Relaxed crystal structures

Sr2BeWO6 (Fm-3m), relaxed in r2SCAN:
{"group": "Fm-3m", "cell": {"a": 7.646}, "sites": [["Sr", "8c", 0.25, 0.25, 0.25], ["Be", "4b", 0.5, 0.5, 0.5], ["W", "4a", 0, 0, 0], ["O", "24e", 0.2513, 0, 0]]}

Ca2BeWO6 (Fm-3m), relaxed in r2SCAN:
{"group": "Fm-3m", "cell": {"a": 7.484}, "sites": [["Ca", "8c", 0.25, 0.25, 0.25], ["Be", "4b", 0.5, 0.5, 0.5], ["W", "4a", 0, 0, 0], ["O", "24e", 0.2545, 0, 0]]}

Ra2MgWO6 (Fm-3m), relaxed in r2SCAN:
{"group": "Fm-3m", "cell": {"a": 8.241}, "sites": [["Ra", "8c", 0.25, 0.25, 0.25], ["Mg", "4b", 0.5, 0.5, 0.5], ["W", "4a", 0, 0, 0], ["O", "24e", 0.2357, 0, 0]]}

MgZn2WO6 (R3), relaxed in r2SCAN:
{"group": "R3", "cell": {"a": 5.164, "c": 13.811}, "sites": [["W", "3a", 0, 0, 0.158], ["Zn", "3a", 0, 0, 0.3696], ["Mg", "3a", 0, 0, 0.6607], ["Zn", "3a", 0, 0, 0.9051], ["O", "9b", 0.2828, 0.981, 0.2534], ["O", "9b", 0.6559, 0.9619, 0.756]]}
